Relaxed point defects in La2O2Te (I4/mmm)

Each is one defect in a periodic cell, named by the atoms that it adds and removes. Nearby atoms may have rearranged, and its site needn't be the most stable one. Unless it was free, the lattice is the bulk crystal's, which may come from another functional.

O in place of one La atom (La23O25Te12, charge -2, atomic moments summing to 0.6 μB), loosely relaxed in r2SCAN:
60
Lattice="8.2622 -8.2622 0 10.3278 2.0655 -6.5793 10.3278 2.0655 6.5793" pbc="T T T"
La 16.589 -4.21 -4.45
La 20.609 -4.23 -4.45
La 12.338 0.004 -4.501
O 16.317 -6.249 -3.507
O 10.325 -0.235 -3.494
O 12.587 2.009 -3.484
O 18.601 -3.999 -3.431
O 22.755 -4.162 -3.284
O 14.447 -4.144 -3.308
O 12.407 -2.107 -3.307
O 16.523 -2.088 -3.272
O 14.479 -0.068 -3.343
O 16.525 1.989 -3.307
La 14.513 -6.274 -2.179
La 14.394 1.979 -2.156
La 18.593 1.996 -2.154
La 18.604 -2.194 -2.074
La 6.231 -2.116 -2.099
La 14.441 -2.068 -2.137
La 22.735 -2.095 -2.127
La 10.329 -2.018 -2.145
Te 8.388 -4.177 -0.073
Te 24.708 -4.171 -0.062
Te 20.687 -0.06 -0.075
Te 4.053 -0.048 -0.084
Te 12.627 -4.234 -0.003
Te 21.049 -4.187 0.003
Te 16.141 -4.01 -0.001
O 18.097 -3.43 0.049
Te 8.174 -0.062 0.019
Te 12.418 -0.117 0.027
Te 16.52 -0.031 -0.004
La 18.613 -2.09 2.024
La 10.332 1.996 1.966
La 14.431 -6.284 2.116
La 6.206 -2.149 2.087
La 10.321 -2.133 2.079
La 14.442 -2.068 2.099
La 22.763 -2.072 2.098
La 14.486 1.977 2.087
La 18.638 2.046 2.096
O 16.542 -6.247 3.216
O 18.599 -4.203 3.168
O 22.736 -4.191 3.244
O 10.323 -0.024 3.217
O 12.366 2.012 3.215
O 10.385 -4.156 3.274
O 14.476 -4.168 3.278
O 8.281 -2.107 3.259
O 12.388 -2.083 3.28
O 16.54 -2.114 3.255
O 20.688 -2.107 3.26
O 14.447 -0.045 3.311
O 18.571 -0.046 3.297
O 16.5 1.961 3.276
La 16.549 -4.168 4.403
La 20.664 -4.169 4.389
La 12.373 -0.028 4.455
Te 14.535 -2.118 6.538
Te 10.216 2.024 6.483

O in place of one La atom (La23O25Te12, charge -4, atomic moments summing to 0.6 μB), relaxed in r2SCAN:
60
Lattice="8.2622 -8.2622 0 10.3278 2.0655 -6.5793 10.3278 2.0655 6.5793" pbc="T T T"
La 16.584 -4.233 -4.464
La 12.363 -0.008 -4.485
O 16.331 -6.259 -3.477
O 18.605 -4.012 -3.502
O 10.345 -0.247 -3.49
O 12.612 2.006 -3.493
O 14.439 -4.167 -3.294
O 22.753 -4.165 -3.278
O 12.424 -2.132 -3.305
O 16.491 -2.1 -3.296
O 14.478 -0.079 -3.292
O 16.519 2.001 -3.303
La 10.338 -6.243 -2.172
La 18.596 2.009 -2.152
La 14.516 -6.272 -2.15
La 18.61 -2.182 -2.101
La 6.217 -2.116 -2.118
La 14.454 -2.112 -2.113
La 22.721 -2.132 -2.098
La 10.334 -2.044 -2.145
La 14.391 2.006 -2.111
Te 8.26 -4.194 -0.087
Te 24.887 -4.12 -0.086
Te 4.145 -0.066 -0.078
Te 20.696 -0.04 -0.082
Te 20.944 -4.29 0.033
Te 12.359 -4.228 -0.005
Te 16.194 -4.235 0.022
O 18.124 -2.808 -0.008
Te 12.426 -0.157 0.026
Te 8.207 -0.122 0.023
Te 16.422 0.096 -0.004
La 18.608 -2.097 2.024
La 10.343 2.003 1.957
La 10.284 -6.303 2.1
La 14.422 -6.278 2.098
La 6.19 -2.14 2.1
La 10.336 -2.14 2.073
La 14.448 -2.114 2.08
La 22.752 -2.112 2.083
La 14.486 2.004 2.056
La 18.644 2.055 2.101
O 16.542 -6.262 3.214
O 18.598 -4.229 3.204
O 8.273 -2.083 3.243
O 10.341 -0.033 3.218
O 12.385 2.005 3.223
O 10.408 -4.162 3.255
O 14.458 -4.186 3.275
O 22.744 -4.192 3.259
O 12.401 -2.106 3.287
O 16.502 -2.129 3.271
O 20.713 -2.116 3.279
O 14.451 -0.058 3.274
O 18.567 -0.023 3.303
O 16.506 1.975 3.275
La 16.547 -4.193 4.418
La 12.391 -0.035 4.444
Te 14.47 -2.1 6.545
Te 10.367 2.007 6.479

Te in place of one La atom (La23O24Te13, charge +1), loosely relaxed in r2SCAN:
60
Lattice="8.2622 -8.2622 0 10.3278 2.0655 -6.5793 10.3278 2.0655 6.5793" pbc="T T T"
Te 18.584 -6.195 -6.571
Te 14.461 -2.063 -6.559
La 12.438 -0.048 -4.552
La 16.485 -4.083 -4.542
O 12.412 -6.199 -3.251
O 16.741 -6.192 -3.269
O 18.593 -4.344 -3.264
O 14.491 -4.162 -3.291
O 22.671 -4.178 -3.288
O 16.552 -2.096 -3.294
O 20.613 -2.111 -3.301
O 8.3 -2.018 -3.3
O 12.365 -2.032 -3.297
O 6.241 0.044 -3.289
O 14.425 0.027 -3.291
O 10.328 0.213 -3.272
O 12.177 2.062 -3.267
O 10.324 -4.109 -3.249
O 18.591 -0.026 -3.247
O 16.501 2.067 -3.248
Te 10.328 2.064 -2.459
La 10.305 -6.215 -2.116
La 14.471 -6.191 -2.055
La 6.206 -2.054 -2.087
La 14.46 -2.065 -2.081
La 18.592 -2.081 -2.051
La 22.706 -2.077 -2.091
La 10.326 -2.047 -2.064
La 14.442 2.059 -2.051
La 18.608 2.084 -2.113
Te 8.266 -4.152 0.015
Te 12.37 -4.149 -0.017
Te 16.467 -4.085 0.012
Te 20.709 -4.083 0.031
Te 24.812 -4.134 0.039
Te 8.203 -0.06 0.035
Te 12.447 -0.055 0.018
Te 4.1 0.002 0.025
Te 16.545 0.026 -0.008
Te 20.653 0.029 0.022
La 10.369 -6.16 2.03
La 18.585 -6.196 1.983
La 18.547 2.028 2.027
La 14.459 -6.207 2.103
La 10.319 -2.061 2.099
La 14.459 -2.066 2.11
La 18.593 -2.073 2.096
La 22.704 -2.086 2.113
La 6.212 -2.043 2.12
La 14.453 2.071 2.102
O 18.588 -4.138 3.248
O 10.323 0.008 3.247
O 16.529 -6.201 3.255
O 14.439 -4.149 3.3
O 12.376 -2.082 3.307
O 16.54 -2.049 3.31
O 14.473 0.018 3.301
O 12.381 2.067 3.253
La 16.534 -4.146 4.449
La 12.378 0.014 4.447

Te in place of one La atom (La23O24Te13, charge -1), relaxed in r2SCAN:
60
Lattice="8.2622 -8.2622 0 10.3278 2.0655 -6.5793 10.3278 2.0655 6.5793" pbc="T T T"
Te 14.457 -2.064 -6.547
La 16.477 -4.082 -4.481
La 12.434 -0.042 -4.477
O 12.402 -6.205 -3.26
O 16.41 -6.194 -3.279
O 10.32 -4.124 -3.254
O 14.457 -4.126 -3.256
O 22.718 -4.118 -3.274
O 18.58 -4.013 -3.271
O 8.249 -2.066 -3.283
O 12.401 -2.067 -3.263
O 16.513 -2.062 -3.262
O 20.664 -2.068 -3.282
O 10.324 -0.125 -3.283
O 6.198 -0.009 -3.273
O 14.458 -0.008 -3.253
O 18.595 -0.009 -3.254
O 12.521 2.067 -3.287
O 16.514 2.076 -3.259
Te 18.578 -6.195 -2.892
La 10.297 -6.227 -2.127
La 6.197 -2.066 -2.067
La 22.717 -2.064 -2.067
La 18.619 2.098 -2.128
La 14.454 -6.202 -2.036
La 10.32 -2.068 -2.039
La 14.458 -2.063 -2.042
La 18.595 -2.06 -2.038
La 14.457 2.078 -2.039
Te 8.25 -4.164 0.005
Te 12.359 -4.172 0.023
Te 24.811 -4.115 0.025
Te 4.1 -0.014 0.014
Te 16.558 0.039 0.025
Te 20.67 0.027 0.012
Te 20.731 -4.058 0.056
Te 16.438 -4.045 0.058
Te 8.18 -0.079 0.062
Te 12.476 -0.088 0.058
La 10.326 2.062 1.939
La 10.359 -6.167 2.087
La 14.453 -6.195 2.099
La 6.2 -2.056 2.135
La 10.327 -2.07 2.097
La 14.457 -2.067 2.12
La 18.587 -2.065 2.097
La 22.713 -2.074 2.132
La 18.552 2.025 2.083
La 14.461 2.062 2.098
O 16.534 -6.197 3.221
O 18.587 -4.143 3.215
O 10.328 0.009 3.217
O 12.382 2.063 3.222
O 14.452 -4.139 3.315
O 12.383 -2.07 3.32
O 16.531 -2.062 3.319
O 14.463 0.008 3.314
La 16.55 -4.156 4.448
La 12.367 0.026 4.45
Te 10.331 2.064 6.427

Te in place of one La atom (La23O24Te13, charge -3), loosely relaxed in r2SCAN:
60
Lattice="8.2622 -8.2622 0 10.3278 2.0655 -6.5793 10.3278 2.0655 6.5793" pbc="T T T"
La 12.375 0.009 -4.548
La 16.581 -4.198 -4.44
La 12.415 -4.083 -4.407
La 16.464 -0.041 -4.407
O 10.312 -0.318 -3.715
O 12.702 2.075 -3.715
O 16.346 -6.228 -3.446
O 18.612 -3.963 -3.446
O 20.665 -2.043 -3.271
O 12.409 -6.166 -3.248
O 10.312 -4.073 -3.248
O 14.468 -4.122 -3.237
O 12.419 -2.057 -3.219
O 16.5 -2.088 -3.236
O 14.439 -0.039 -3.215
O 18.549 -0.036 -3.238
O 16.453 2.067 -3.25
La 10.314 -6.168 -2.124
La 14.541 -6.208 -2.088
La 18.592 -2.166 -2.081
La 14.467 -2.087 -2.054
La 22.692 -2.052 -2.069
La 6.171 -2.048 -2.072
La 10.288 -1.921 -2.135
La 14.303 2.093 -2.132
La 18.551 2.064 -2.12
Te 10.705 1.681 -1.225
Te 8.246 -4.158 -0.05
Te 4.104 0.034 -0.119
Te 20.617 0.019 -0.124
Te 12.38 -4.085 0.033
Te 24.795 -4.127 -0.049
Te 16.465 -0.007 0.037
Te 16.454 -4.083 0.071
Te 12.425 -0.03 0.085
Te 20.859 -3.878 0.172
Te 8.005 -0.224 0.178
La 10.282 -6.204 2.042
La 18.551 -6.174 1.989
La 18.584 2.102 2.049
La 14.409 -6.214 2.117
La 10.262 -2.1 2.129
La 14.475 -2.1 2.141
La 18.59 -2.029 2.117
La 14.475 2.116 2.13
O 10.288 0.007 3.237
O 12.372 2.091 3.245
O 16.492 -6.2 3.262
O 12.389 -6.138 3.313
O 14.457 -4.124 3.313
O 18.574 -4.113 3.252
O 16.503 -2.077 3.318
O 12.379 -2.043 3.272
O 14.423 0.004 3.263
O 18.52 -0.005 3.309
O 16.488 2.045 3.313
La 12.351 0.032 4.436
La 16.531 -4.15 4.482
Te 18.566 -6.184 6.478
Te 14.446 -2.06 6.576

Te in place of one La atom (La23O24Te13, charge -5), loosely relaxed in r2SCAN:
60
Lattice="8.2622 -8.2622 0 10.3278 2.0655 -6.5793 10.3278 2.0655 6.5793" pbc="T T T"
Te 14.456 -2.061 -6.554
La 16.528 -4.131 -4.571
La 12.404 -0.01 -4.515
La 12.456 -4.124 -4.355
La 16.488 -0.079 -4.342
O 16.164 -6.21 -3.874
O 18.604 -3.796 -3.821
O 10.353 -0.325 -3.692
O 12.676 2.046 -3.64
O 22.711 -4.111 -3.251
O 12.456 -6.186 -3.23
O 10.342 -4.087 -3.248
O 14.499 -4.113 -3.172
O 8.236 -2.065 -3.249
O 12.436 -2.078 -3.194
O 16.493 -2.114 -3.174
O 20.689 -2.105 -3.243
O 18.572 -0.097 -3.209
O 6.235 -0.036 -3.22
O 14.45 -0.05 -3.179
O 16.46 2.043 -3.241
La 10.337 -6.192 -2.161
La 18.574 2.046 -2.162
La 14.812 -6.197 -2.08
La 18.591 -2.368 -2.09
La 10.326 -1.91 -2.104
La 14.302 2.063 -2.095
La 14.458 -2.086 -1.956
La 22.686 -2.091 -2.019
La 6.217 -2.038 -2.016
Te 18.258 -6.026 -1.412
Te 8.26 -4.147 -0.142
Te 24.761 -4.13 -0.146
Te 4.121 0.004 -0.086
Te 20.651 -0.018 -0.102
Te 12.322 -4.178 0.039
Te 16.565 0.079 0.036
Te 20.849 -3.945 0.207
Te 12.524 -0.135 0.174
Te 16.264 -3.858 0.302
Te 8.052 -0.262 0.251
La 18.556 -6.185 1.828
La 10.332 -6.244 1.999
La 18.627 2.046 1.997
La 14.393 -6.201 2.141
La 18.585 -2.018 2.138
La 10.286 -2.139 2.154
La 14.418 -2.03 2.229
La 14.525 2.101 2.165
O 16.503 -6.212 3.207
O 18.587 -4.124 3.203
O 10.293 -0.002 3.203
O 12.386 2.084 3.21
O 14.429 -4.137 3.363
O 12.341 -2.056 3.382
O 16.523 -2.047 3.377
O 14.448 0.05 3.375
La 16.553 -4.168 4.424
La 12.321 0.068 4.439
Te 10.326 2.051 6.432

Te in place of one La atom (La23O24Te13, charge -2, atomic moments summing to 0.6 μB), loosely relaxed in r2SCAN:
60
Lattice="8.2622 -8.2622 0 10.3278 2.0655 -6.5793 10.3278 2.0655 6.5793" pbc="T T T"
La 16.57 -4.185 -4.465
La 12.332 0.047 -4.473
O 16.299 -6.211 -3.49
O 18.596 -3.914 -3.487
O 10.307 -0.221 -3.488
O 12.609 2.074 -3.495
O 12.399 -6.183 -3.289
O 10.33 -4.122 -3.285
O 14.444 -4.115 -3.273
O 12.406 -2.074 -3.274
O 16.494 -2.06 -3.275
O 14.455 -0.026 -3.271
O 18.566 -0.022 -3.282
O 16.501 2.048 -3.287
La 10.341 -6.178 -2.096
La 14.51 -6.211 -2.13
La 6.182 -2.072 -2.1
La 14.453 -2.071 -2.112
La 18.595 -2.128 -2.127
La 22.713 -2.061 -2.095
La 10.303 -2.012 -2.133
La 18.559 2.039 -2.095
La 14.393 2.08 -2.131
Te 10.32 2.059 -1.002
Te 16.548 -4.163 -0.054
Te 8.271 -4.129 -0.058
Te 4.115 0.023 -0.051
Te 12.357 0.022 -0.052
Te 20.626 -0.009 -0.053
Te 24.778 -4.158 -0.049
Te 12.432 -4.082 0.024
Te 16.453 -0.042 0.018
Te 20.771 -3.99 0.072
Te 8.129 -0.144 0.076
La 10.284 -6.238 2.105
La 14.434 -6.222 2.108
La 18.573 -6.198 2.143
La 6.153 -2.104 2.11
La 10.294 -2.088 2.11
La 14.453 -2.074 2.114
La 18.598 -2.056 2.109
La 22.746 -2.031 2.114
La 14.463 2.084 2.111
La 18.615 2.1 2.104
O 12.421 -6.156 3.296
O 16.49 -6.207 3.31
O 10.359 -4.098 3.291
O 14.468 -4.125 3.267
O 18.584 -4.113 3.302
O 16.505 -2.091 3.274
O 12.395 -2.045 3.269
O 10.311 -0.024 3.298
O 14.426 -0.012 3.261
O 18.538 -0.038 3.286
O 16.478 2.022 3.294
O 12.401 2.066 3.305
La 16.511 -4.134 4.496
La 12.386 -0.002 4.498
Te 10.319 2.064 6.505
Te 14.448 -2.07 6.57

Te in place of one La atom (La23O24Te13, charge -4, atomic moments summing to 0.6 μB), relaxed in r2SCAN:
60
Lattice="8.2622 -8.2622 0 10.3278 2.0655 -6.5793 10.3278 2.0655 6.5793" pbc="T T T"
Te 14.453 -2.067 -6.56
La 16.527 -4.145 -4.563
La 12.352 0.032 -4.456
La 12.449 -4.112 -4.381
La 16.491 -0.072 -4.387
O 16.178 -6.22 -3.795
O 18.604 -3.793 -3.803
O 10.311 -0.218 -3.514
O 12.607 2.074 -3.517
O 10.345 -4.106 -3.25
O 22.734 -4.118 -3.261
O 20.701 -2.092 -3.252
O 16.482 2.033 -3.253
O 12.462 -6.198 -3.233
O 14.481 -4.107 -3.193
O 12.415 -2.064 -3.216
O 16.487 -2.099 -3.199
O 6.207 -0.055 -3.244
O 18.58 -0.086 -3.234
O 14.447 -0.033 -3.211
La 10.343 -6.201 -2.147
La 14.683 -6.214 -2.114
La 18.602 -2.306 -2.113
La 10.314 -1.967 -2.093
La 18.581 2.034 -2.142
La 14.35 2.069 -2.089
La 6.211 -2.066 -2.047
La 14.452 -2.067 -2.006
La 22.71 -2.092 -2.041
Te 18.2 -5.804 -1.323
Te 24.791 -4.15 -0.138
Te 8.261 -4.148 -0.138
Te 4.118 -0.012 -0.058
Te 20.656 0.005 -0.064
Te 12.355 -4.165 0.032
Te 16.538 0.029 0.03
Te 12.477 -0.098 0.104
Te 16.327 -3.946 0.214
Te 20.887 -3.929 0.186
Te 8.062 -0.257 0.206
La 10.322 2.052 1.917
La 10.334 -6.243 2.016
La 18.622 2.049 2.021
La 14.416 -6.225 2.13
La 10.295 -2.129 2.135
La 18.602 -2.037 2.127
La 14.509 2.082 2.139
La 14.418 -2.046 2.175
O 16.519 -6.224 3.227
O 18.598 -4.141 3.219
O 10.308 -0.016 3.229
O 12.395 2.067 3.234
O 14.448 -4.141 3.324
O 16.518 -2.07 3.328
O 14.443 0.015 3.341
O 18.563 -0.022 3.308
O 12.365 -2.063 3.353
La 16.548 -4.167 4.432
La 12.347 0.034 4.463
Te 10.336 2.045 6.455

La in place of one O atom (La25O23Te12, charge +1, atomic moments summing to 1.3 μB), loosely relaxed in r2SCAN:
60
Lattice="8.2622 -8.2622 0 10.3278 2.0655 -6.5793 10.3278 2.0655 6.5793" pbc="T T T"
La 16.468 -4.152 -5.013
La 12.467 -0.055 -4.621
O 10.41 -0.125 -3.411
O 12.446 2.026 -3.406
O 16.628 -6.216 -3.31
O 22.685 -4.141 -3.267
O 12.44 -2.095 -3.34
O 8.283 -2.047 -3.276
O 14.483 -0.018 -3.34
O 16.518 2.042 -3.281
O 14.575 -4.163 -3.25
O 16.634 -2.105 -3.245
La 14.357 -6.326 -2.123
La 10.331 -6.195 -2.093
La 16.809 -4.195 -2.064
La 10.352 -2.125 -2.128
La 6.207 -2.045 -2.066
La 14.399 -1.983 -2.104
La 22.699 -2.048 -2.071
La 18.791 -1.768 -2.086
La 10.553 1.73 -2.131
La 14.48 2.046 -2.125
La 18.605 2.113 -2.083
Te 20.403 -4.166 -0.156
Te 24.684 -4.164 -0.013
Te 8.297 -4.097 0.015
Te 12.405 -4.142 -0.025
Te 0.019 0 0.004
Te 4.153 0.011 0.005
Te 12.454 -0.028 -0.007
Te 16.562 -0.023 -0.029
Te 20.692 0.009 0.014
Te 8.294 0.091 -0.05
Te 16.387 -4.07 0.81
La 10.407 -6.191 2.038
La 10.384 -1.998 2.015
La 18.577 -6.164 2.127
La 6.236 -2.093 2.085
La 22.786 -2.079 2.099
La 18.584 -2.049 2.14
La 14.435 2.033 2.056
La 18.6 2.055 2.07
La 14.428 -6.202 2.156
La 14.421 -2.025 2.193
O 22.714 -4.154 3.233
O 10.348 -4.098 3.201
O 8.321 -1.962 3.202
O 16.514 2.044 3.232
O 20.699 -2.073 3.264
O 12.357 -2.026 3.319
O 10.345 0.031 3.274
O 14.441 0.049 3.317
O 12.399 2.086 3.275
O 16.511 -6.226 3.361
O 14.369 -4.121 3.401
O 18.629 -4.103 3.36
O 16.517 -1.982 3.386
La 16.508 -4.103 4.48
La 12.372 0.043 4.492
Te 14.457 -2.042 6.557

La in place of one O atom (La25O23Te12, charge +3), loosely relaxed in r2SCAN:
60
Lattice="8.2622 -8.2622 0 10.3278 2.0655 -6.5793 10.3278 2.0655 6.5793" pbc="T T T"
Te 18.557 -6.177 -6.57
La 16.362 -4.155 -5.066
La 12.465 -0.056 -4.594
O 12.423 2.006 -3.356
O 14.638 -4.157 -3.262
O 22.683 -4.138 -3.28
O 8.279 -2.059 -3.287
O 12.446 -2.112 -3.314
O 10.413 -0.128 -3.342
O 14.49 -0.044 -3.309
O 16.521 2.053 -3.294
O 16.631 -6.189 -3.187
O 16.647 -2.124 -3.149
La 16.967 -4.176 -2.264
La 14.328 -6.313 -2.063
La 10.308 -6.205 -2.098
La 10.334 -2.178 -2.107
La 6.205 -2.06 -2.068
La 14.366 -1.992 -2.057
La 22.725 -2.042 -2.096
La 14.493 2.053 -2.117
La 18.614 2.166 -2.09
La 18.847 -1.672 -1.98
La 10.601 1.645 -2.018
Te 20.385 -4.16 -0.213
Te 12.36 -4.152 -0.024
Te 8.248 -4.144 0.022
Te 24.695 -4.134 -0.02
Te 4.127 -0.008 0.022
Te 8.283 0.02 -0.026
Te 12.474 -0.046 0.011
Te 16.569 0.038 -0.005
Te 20.73 0.039 0.036
Te 16.341 -4.068 0.594
La 10.379 -2 2.019
La 10.377 -6.194 2.069
La 14.415 -6.202 2.114
La 18.582 -6.173 2.09
La 6.241 -2.063 2.113
La 18.576 -2.051 2.101
La 22.766 -2.082 2.101
La 14.452 2.038 2.075
La 18.602 2.031 2.109
La 14.423 -2.019 2.156
O 10.325 -4.09 3.243
O 20.684 -2.09 3.242
O 16.508 -6.193 3.296
O 14.404 -4.12 3.337
O 18.607 -4.108 3.295
O 22.728 -4.143 3.26
O 8.325 -1.962 3.264
O 12.367 -2.028 3.306
O 16.518 -2.01 3.329
O 10.343 0.041 3.262
O 14.453 0.047 3.31
O 12.396 2.092 3.256
O 16.529 2.076 3.278
La 16.525 -4.102 4.405
La 12.371 0.048 4.474
Te 14.466 -2.054 6.556

La in place of one O atom (La25O23Te12, charge +5), relaxed in r2SCAN:
60
Lattice="8.2622 -8.2622 0 10.3278 2.0655 -6.5793 10.3278 2.0655 6.5793" pbc="T T T"
Te 18.483 -6.101 -6.432
La 16 -4.107 -5.229
La 12.436 -0.035 -4.515
O 14.648 -4.161 -3.421
O 12.409 -6.184 -3.292
O 12.442 -2.154 -3.288
O 8.28 -2.082 -3.267
O 20.487 -2.115 -3.267
O 14.498 -0.054 -3.296
O 6.249 0.052 -3.269
O 12.268 2.081 -3.259
O 10.405 -0.168 -3.236
O 16.767 -6.087 -3.091
O 16.753 -2.227 -3.15
La 17.617 -4.154 -2.575
La 10.306 -6.238 -2.095
La 14.424 -6.222 -2.077
La 10.33 -2.258 -2.061
La 6.204 -2.057 -2.076
La 14.45 -2.077 -2.104
La 22.702 -2.06 -2.137
La 14.47 2.058 -2.127
La 18.593 2.253 -2.083
La 18.834 -1.427 -1.73
La 10.6 1.404 -1.729
Te 20.382 -4.134 -0.239
Te 24.593 -4.173 -0.085
Te 12.366 -4.168 -0.01
Te 8.249 -0.063 0.036
Te 4.11 -0.017 0.025
Te 16.537 0.103 0.033
Te 8.191 -4.204 0.102
Te 16.375 -4.094 0.131
Te 12.558 -0.128 0.081
Te 20.778 0.139 0.109
La 10.49 -6.201 1.979
La 14.44 -6.2 2.063
La 18.598 -6.177 2.085
La 18.555 -2.053 2.099
La 22.66 -2.093 2.087
La 6.251 -2.042 2.13
La 10.326 -2.023 2.06
La 14.425 -2.038 2.129
La 14.479 2.053 2.115
La 18.637 2.04 2.166
O 12.359 -6.206 3.243
O 16.512 -6.152 3.24
O 14.414 -4.129 3.271
O 18.578 -4.122 3.254
O 12.332 -2.063 3.293
O 20.641 -2.123 3.257
O 16.519 -2.037 3.282
O 8.298 -1.918 3.34
O 6.186 0.014 3.281
O 14.463 0.035 3.309
O 10.325 0.055 3.281
O 12.391 2.094 3.263
La 16.521 -4.093 4.373
La 12.374 0.037 4.46
Te 14.367 -1.97 6.473

La in place of one O atom (La25O23Te12, charge -1), loosely relaxed in r2SCAN:
60
Lattice="8.2622 -8.2622 0 10.3278 2.0655 -6.5793 10.3278 2.0655 6.5793" pbc="T T T"
La 16.265 -4.16 -5.136
La 12.394 0.03 -4.475
La 20.525 -4.132 -4.352
O 16.339 -6.148 -3.523
O 16.36 -2.097 -3.495
O 14.423 -4.124 -3.36
O 12.395 -6.202 -3.276
O 22.71 -4.147 -3.272
O 8.286 -2.034 -3.268
O 12.383 -2.046 -3.3
O 14.456 -0.002 -3.304
O 18.627 -0.015 -3.258
O 12.454 2.043 -3.261
O 10.345 -4.124 -3.245
O 10.354 0.022 -3.238
La 17.27 -4.119 -2.571
La 14.463 -6.19 -2.119
La 10.339 -2.055 -2.072
La 14.458 -2.059 -2.135
La 22.76 -2.072 -2.106
La 6.205 -2.041 -2.084
La 14.495 2.047 -2.107
La 18.596 2.057 -2.095
La 10.351 -6.199 -2.043
La 18.844 -1.908 -1.791
La 10.571 1.921 -1.792
Te 24.703 -4.19 -0.105
Te 8.252 -4.13 -0.046
Te 12.392 -4.129 -0.001
Te 4.141 -0.025 0.002
Te 8.268 0.004 0.002
Te 12.453 -0.043 0.039
Te 16.541 -0.005 0.002
Te 20.693 0.077 0.05
Te 20.692 -4.106 0.06
Te 16.518 -4.145 0.37
La 14.426 -6.231 2.096
La 6.228 -2.124 2.095
La 10.34 -2.089 2.101
La 14.465 -2.055 2.103
La 22.703 -2.07 2.114
La 10.342 2.053 2.15
La 14.461 2.066 2.109
La 18.614 2.114 2.119
La 18.61 -2.045 2.163
O 16.526 -6.228 3.3
O 10.4 -4.099 3.319
O 14.454 -4.14 3.269
O 18.631 -4.13 3.317
O 12.406 -2.053 3.284
O 16.535 -2.033 3.311
O 6.214 -0.028 3.281
O 10.342 -0.021 3.289
O 14.465 0.012 3.286
O 12.414 2.062 3.312
O 16.518 2.057 3.29
La 16.539 -4.136 4.423
La 12.408 0 4.485
Te 18.588 -6.187 6.532
Te 14.382 -2.029 6.471

La in place of one O atom (La25O23Te12, charge -3), loosely relaxed in r2SCAN:
60
Lattice="8.2622 -8.2622 0 10.3278 2.0655 -6.5793 10.3278 2.0655 6.5793" pbc="T T T"
La 16.483 -4.157 -4.872
La 12.496 -0.097 -4.581
La 20.535 -4.139 -4.406
O 10.398 -0.185 -3.454
O 12.508 1.939 -3.424
O 16.575 -6.234 -3.308
O 12.452 -2.122 -3.298
O 16.562 -2.071 -3.3
O 14.504 -0.064 -3.291
O 6.22 0.003 -3.294
O 16.488 2.042 -3.268
O 12.42 -6.209 -3.241
O 14.457 -4.16 -3.247
O 22.649 -4.137 -3.165
La 10.337 -2.156 -2.165
La 10.3 -6.186 -2.095
La 14.539 -6.2 -2.067
La 17.575 -4.167 -2.139
La 14.534 -2.113 -2.073
La 6.222 -2.047 -2.086
La 22.659 -2.04 -2.055
La 18.779 -1.701 -2.087
La 10.55 1.666 -2.085
La 14.448 2.029 -2.086
La 18.595 2.135 -2.126
Te 20.647 -4.161 0.026
Te 8.247 -4.119 -0.037
Te 12.271 -4.144 -0.015
Te 24.735 -4.121 -0.012
Te 4.175 0.006 -0.001
Te 8.293 0.006 -0.045
Te 12.484 -0.05 0.018
Te 16.564 0.008 0
Te 20.694 0.045 0.003
Te 16.098 -4.123 0.529
La 18.522 -6.119 2.017
La 18.525 -2.105 2.027
La 10.387 -1.99 1.989
La 6.203 -2.103 2.085
La 22.792 -2.117 2.122
La 14.459 2.102 2.115
La 18.589 2.072 2.073
La 14.331 -6.188 2.19
La 14.411 -2.028 2.206
O 8.323 -1.895 3.143
O 10.404 -4.015 3.172
O 20.655 -2.092 3.235
O 18.584 -0.02 3.244
O 10.33 0.081 3.222
O 16.469 -6.199 3.318
O 18.564 -4.114 3.295
O 12.347 -1.986 3.332
O 16.494 -2.017 3.349
O 14.449 0.069 3.335
O 12.376 2.112 3.269
O 14.342 -4.109 3.419
La 16.489 -4.113 4.52
La 12.348 0.085 4.47
Te 14.428 -2.052 6.544
Te 10.342 2.052 6.55

La in place of one O atom (La25O23Te12, charge +2, atomic moments summing to 0.6 μB), loosely relaxed in r2SCAN:
60
Lattice="8.2622 -8.2622 0 10.3278 2.0655 -6.5793 10.3278 2.0655 6.5793" pbc="T T T"
La 16.465 -4.134 -5.109
La 12.492 -0.074 -4.611
O 10.439 -0.123 -3.362
O 12.475 1.995 -3.381
O 16.619 -6.248 -3.259
O 22.689 -4.138 -3.272
O 12.463 -2.112 -3.315
O 8.281 -2.04 -3.272
O 14.515 -0.059 -3.315
O 14.616 -4.177 -3.226
O 16.66 -2.158 -3.15
La 16.931 -4.315 -2.223
La 14.296 -6.329 -2.09
La 10.293 -6.2 -2.098
La 10.349 -2.156 -2.112
La 6.195 -2.041 -2.063
La 14.402 -2.013 -2.066
La 22.71 -2.044 -2.081
La 10.649 1.674 -2.071
La 14.521 2.048 -2.123
La 18.606 2.153 -2.09
La 18.805 -1.739 -2.013
Te 20.419 -4.17 -0.155
Te 24.669 -4.151 -0.02
Te 8.283 -4.086 0.011
Te 12.37 -4.149 -0.023
Te 12.467 -0.052 0
Te 0.011 -0.004 -0.002
Te 4.142 0.001 0.013
Te 16.564 0.04 -0.013
Te 20.706 0.02 0.036
Te 8.3 0.093 -0.04
Te 16.347 -3.998 0.624
La 10.371 -2.004 2.033
La 10.387 -6.198 2.071
La 14.421 -6.184 2.122
La 18.557 -6.152 2.099
La 6.248 -2.093 2.104
La 22.775 -2.078 2.1
La 18.566 -2.037 2.128
La 14.426 2.039 2.053
La 18.603 2.038 2.084
La 14.406 -2.002 2.19
O 10.323 -4.098 3.241
O 22.705 -4.147 3.245
O 16.497 -6.194 3.313
O 18.602 -4.095 3.318
O 20.689 -2.079 3.253
O 8.318 -1.98 3.264
O 12.341 -2.017 3.324
O 6.203 -0.019 3.274
O 10.326 0.047 3.259
O 14.431 0.066 3.321
O 12.377 2.098 3.254
O 16.51 2.07 3.253
O 14.373 -4.108 3.354
O 16.509 -1.975 3.365
La 16.491 -4.091 4.46
La 12.354 0.061 4.484
Te 14.443 -2.024 6.555
